Relaxed structures from a DFT study of the gas-phase oxidative addition RhCl(PF3)2 + CH4 → RhH(CH3)Cl(PF3)2

They can include metastable forms and fragments. Learned potentials proposed many of the starting structures.

A free molecule (1 C, 1 Cl, 6 F, 4 H, 2 P and 1 Rh atoms, singlet), relaxed in ωB97X-D3(BJ):
15
pbc="F F F"
Rh -0.271 -0.37 -0.08
C -0.351 -0.976 1.904
H 0.276 -0.468 2.651
H -0.115 -2.048 1.909
H -1.412 -0.848 2.183
Cl -1.317 -2.349 -0.693
F 0.47 -1.053 -3.2
P -0.273 -0.004 -2.335
F -1.635 0.046 -3.078
F 0.372 1.29 -2.928
F -0.326 2.223 1.725
P 0.558 1.417 0.735
F 0.989 2.576 -0.209
F 1.856 1.312 1.575
H 1.179 -0.747 -0.16

The reactants' complex (1 C, 1 Cl, 6 F, 4 H, 2 P and 1 Rh atoms, singlet), relaxed in ωB97X-D3(BJ):
15
pbc="F F F"
Rh -0.137 -0.373 -0.223
Cl -0.808 -2.434 -1.022
F -0.505 2.784 0.214
P 0.468 1.58 0.394
F 1.735 2.233 -0.235
F 0.821 1.791 1.901
F -1.821 0.06 -2.853
P -0.411 0.203 -2.235
F -0.124 1.682 -2.647
F 0.428 -0.507 -3.324
C 0.071 -1.399 2.001
H -0.165 -2.463 2.115
H 0.936 -1.335 1.301
H 0.378 -0.927 2.942
H -0.867 -0.896 1.671
